Relaxed structures: GaTe

In GaTe, a fraction x of the Ga atoms was replaced by Al. Every composition used one cell of 12 atoms with 6 of these sites, and the atoms and the lattice relaxed.

GaTe (R-3m), relaxed in r2SCAN+D3(BJ) (our DFT code):
{"group": "R-3m", "cell": {"a": 4.084, "c": 25.296}, "sites": [["Ga", "6c", 0, 0, 0.0477], ["Te", "6c", 0, 0, 0.2364]]}

GaTe (started in R-3m), relaxed in HSE06+D3(BJ) (our DFT code):
{"group": "C2/m", "cell": {"a": 6.993, "b": 4.037, "c": 8.505, "beta": 105.92}, "sites": [["Ga", "4i", 0.0492, 0, 0.1473], ["Te", "4i", 0.2331, 0, 0.6996]]}

GaTe (started in R-3m), relaxed in LDA (CP2K):
{"group": "C2/m", "cell": {"a": 7.019, "b": 4.052, "c": 8.556, "beta": 105.89}, "sites": [["Ga", "4i", 0.0488, 0, 0.1457], ["Te", "4i", 0.2338, 0, 0.7022]]}

AlGa5Te6 (Cm), relaxed in r2SCAN+D3(BJ) (our DFT code):
{"group": "Cm", "cell": {"a": 7.077, "b": 12.258, "c": 8.784, "beta": 105.58}, "sites": [["Al", "2a", 0.4489, 0.5, 0.8471], ["Ga", "2a", 0.0458, 0, 0.1376], ["Ga", "4b", 0.0488, 0.3333, 0.1465], ["Ga", "4b", 0.4536, 0.1667, 0.8607], ["Te", "2a", 0.2398, 0, 0.7093], ["Te", "2a", 0.2652, 0.5, 0.2912], ["Te", "4b", 0.2348, 0.3316, 0.7092], ["Te", "4b", 0.2629, 0.1659, 0.291]]}

AlGa5Te6 (Cm), relaxed in rVV10 (our DFT code) (doubtful: it relaxed to a cell whose proportions differ from the given one's by over 8%):
{"group": "Cm", "cell": {"a": 7.234, "b": 12.529, "c": 8.749, "beta": 106.01}, "sites": [["Al", "2a", 0.0529, 0, 0.1582], ["Ga", "2a", 0.4537, 0.5, 0.8616], ["Ga", "4b", 0.0474, 0.3333, 0.1424], ["Ga", "4b", 0.4496, 0.1667, 0.8486], ["Te", "2a", 0.2312, 0, 0.7016], ["Te", "2a", 0.2642, 0.5, 0.2978], ["Te", "4b", 0.235, 0.3346, 0.7015], ["Te", "4b", 0.267, 0.1676, 0.298]]}

AlGa5Te6 (Cm), relaxed in r2SCAN+rVV10 (our DFT code):
{"group": "Cm", "cell": {"a": 7.077, "b": 12.258, "c": 8.777, "beta": 105.59}, "sites": [["Al", "2a", 0.4489, 0.5, 0.8469], ["Ga", "2a", 0.046, 0, 0.1379], ["Ga", "4b", 0.0489, 0.3333, 0.1467], ["Ga", "4b", 0.4535, 0.1667, 0.8605], ["Te", "2a", 0.2397, 0, 0.7085], ["Te", "2a", 0.2655, 0.5, 0.2919], ["Te", "4b", 0.2343, 0.3315, 0.7084], ["Te", "4b", 0.2632, 0.1659, 0.2918]]}

AlGa5Te6 (Cm), relaxed in HSE06+D3(BJ) (our DFT code):
{"group": "Cm", "cell": {"a": 6.995, "b": 12.117, "c": 8.508, "beta": 105.91}, "sites": [["Al", "2a", 0.4474, 0.5, 0.8429], ["Ga", "2a", 0.0474, 0, 0.1423], ["Ga", "4b", 0.0504, 0.3333, 0.1509], ["Ga", "4b", 0.452, 0.1667, 0.8559], ["Te", "2a", 0.2359, 0, 0.6992], ["Te", "2a", 0.2689, 0.5, 0.3016], ["Te", "4b", 0.2315, 0.3318, 0.699], ["Te", "4b", 0.2663, 0.1658, 0.3012]]}

AlGaTe2 (Cm), relaxed in r2SCAN+D3(BJ) (our DFT code):
{"group": "Cm", "cell": {"a": 7.085, "b": 12.272, "c": 8.841, "beta": 105.5}, "sites": [["Al", "2a", 0.2199, 0.5, 0.1593], ["Al", "4b", 0.1159, 0.1667, 0.8479], ["Ga", "2a", 0.1232, 0.5, 0.8694], ["Ga", "4b", 0.2124, 0.1667, 0.1372], ["Te", "2a", 0.3986, 0.5, 0.7093], ["Te", "2a", 0.4255, 0, 0.2908], ["Te", "4b", 0.4053, 0.1644, 0.7094], ["Te", "4b", 0.4328, 0.3309, 0.2911]]}

AlGaTe2 (Cm), relaxed in r2SCAN+rVV10 (our DFT code):
{"group": "Cm", "cell": {"a": 7.088, "b": 12.276, "c": 8.836, "beta": 105.52}, "sites": [["Al", "2a", 0.22, 0.5, 0.1596], ["Al", "4b", 0.1158, 0.1667, 0.8477], ["Ga", "2a", 0.1231, 0.5, 0.8691], ["Ga", "4b", 0.2125, 0.1667, 0.1375], ["Te", "2a", 0.3981, 0.5, 0.7084], ["Te", "2a", 0.4256, 0, 0.2917], ["Te", "4b", 0.4051, 0.1643, 0.7085], ["Te", "4b", 0.4332, 0.3308, 0.2919]]}

AlGaTe2 (Cm), relaxed in HSE06+D3(BJ) (our DFT code):
{"group": "Cm", "cell": {"a": 6.997, "b": 12.12, "c": 8.567, "beta": 105.82}, "sites": [["Al", "2a", 0.2212, 0.5, 0.1629], ["Al", "4b", 0.1145, 0.1667, 0.8439], ["Ga", "2a", 0.1216, 0.5, 0.8646], ["Ga", "4b", 0.2139, 0.1667, 0.1418], ["Te", "2a", 0.3953, 0.5, 0.6992], ["Te", "2a", 0.4292, 0, 0.3006], ["Te", "4b", 0.4018, 0.1645, 0.6996], ["Te", "4b", 0.4361, 0.331, 0.3011]]}

AlGaTe2 (Cm), relaxed in LDA (CP2K):
{"group": "Cm", "cell": {"a": 7.016, "b": 12.152, "c": 8.674, "beta": 105.66}, "sites": [["Al", "2a", 0.1131, 0.5, 0.8395], ["Al", "4b", 0.2178, 0.1667, 0.1534], ["Ga", "2a", 0.2109, 0.5, 0.1327], ["Ga", "4b", 0.1202, 0.1667, 0.8608], ["Te", "2a", 0.4056, 0.5, 0.7031], ["Te", "2a", 0.4366, 0, 0.2967], ["Te", "4b", 0.3986, 0.169, 0.703], ["Te", "4b", 0.4302, 0.3355, 0.2968]]}

Al5GaTe6 (Cm), relaxed in r2SCAN+D3(BJ) (our DFT code):
{"group": "Cm", "cell": {"a": 7.086, "b": 12.274, "c": 8.921, "beta": 105.36}, "sites": [["Al", "2a", 0.4497, 0.5, 0.849], ["Al", "4b", 0.0503, 0.3333, 0.1508], ["Al", "4b", 0.452, 0.1667, 0.8558], ["Ga", "2a", 0.0455, 0, 0.1367], ["Te", "2a", 0.237, 0, 0.7087], ["Te", "2a", 0.2677, 0.5, 0.2918], ["Te", "4b", 0.2358, 0.333, 0.7084], ["Te", "4b", 0.2621, 0.1647, 0.2919]]}

Al5GaTe6 (Cm), relaxed in rVV10 (our DFT code) (doubtful: it relaxed to a cell whose proportions differ from the given one's by over 8%):
{"group": "Cm", "cell": {"a": 7.209, "b": 12.486, "c": 8.882, "beta": 105.7}, "sites": [["Al", "2a", 0.4482, 0.5, 0.8443], ["Al", "4b", 0.0511, 0.3333, 0.1532], ["Al", "4b", 0.4515, 0.1666, 0.8547], ["Ga", "2a", 0.0459, 0, 0.1377], ["Te", "2a", 0.2359, 0, 0.7031], ["Te", "2a", 0.2681, 0.5, 0.2975], ["Te", "4b", 0.2336, 0.3326, 0.7032], ["Te", "4b", 0.2647, 0.1655, 0.2976]]}

Al5GaTe6 (Cm), relaxed in r2SCAN+rVV10 (our DFT code):
{"group": "Cm", "cell": {"a": 7.091, "b": 12.281, "c": 8.917, "beta": 105.37}, "sites": [["Al", "2a", 0.4496, 0.5, 0.8487], ["Al", "4b", 0.0505, 0.3333, 0.1512], ["Al", "4b", 0.4518, 0.1667, 0.8555], ["Ga", "2a", 0.0456, 0, 0.1371], ["Te", "2a", 0.2366, 0, 0.7077], ["Te", "2a", 0.2682, 0.5, 0.2928], ["Te", "4b", 0.2354, 0.333, 0.7074], ["Te", "4b", 0.2623, 0.1646, 0.2928]]}

Al5GaTe6 (Cm), relaxed in HSE06+D3(BJ) (our DFT code):
{"group": "Cm", "cell": {"a": 6.992, "b": 12.11, "c": 8.642, "beta": 105.63}, "sites": [["Al", "2a", 0.4484, 0.5, 0.8452], ["Al", "4b", 0.0515, 0.3333, 0.1544], ["Al", "4b", 0.4506, 0.1667, 0.8519], ["Ga", "2a", 0.047, 0, 0.1412], ["Te", "2a", 0.2342, 0, 0.6992], ["Te", "2a", 0.2702, 0.5, 0.3013], ["Te", "4b", 0.2325, 0.3328, 0.6988], ["Te", "4b", 0.2655, 0.165, 0.3014]]}

AlTe (C2/m), relaxed in r2SCAN+D3(BJ) (our DFT code):
{"group": "C2/m", "cell": {"a": 7.087, "b": 4.092, "c": 8.962, "beta": 105.29}, "sites": [["Al", "4i", 0.049, 0, 0.1471], ["Te", "4i", 0.236, 0, 0.708]]}

AlTe (started in C2/m), relaxed in rVV10 (our DFT code) (doubtful: it relaxed to a cell whose proportions differ from the given one's by over 8%):
{"group": "R-3m", "cell": {"a": 4.158, "c": 25.763}, "sites": [["Al", "6c", 0, 0, 0.0496], ["Te", "6c", 0, 0, 0.2342]]}

AlTe (started in C2/m), relaxed in r2SCAN+rVV10 (our DFT code):
{"group": "R-3m", "cell": {"a": 4.095, "c": 25.921}, "sites": [["Al", "6c", 0, 0, 0.4508], ["Te", "6c", 0, 0, 0.2644]]}

AlTe (C2/m), relaxed in HSE06+D3(BJ) (our DFT code):
{"group": "C2/m", "cell": {"a": 6.988, "b": 4.035, "c": 8.684, "beta": 105.64}, "sites": [["Al", "4i", 0.0501, 0, 0.1508], ["Te", "4i", 0.2328, 0, 0.6985]]}

AlTe (C2/m), relaxed in LDA (CP2K):
{"group": "C2/m", "cell": {"a": 7.011, "b": 4.048, "c": 8.79, "beta": 105.41}, "sites": [["Al", "4i", 0.0496, 0, 0.1488], ["Te", "4i", 0.2338, 0, 0.7015]]}
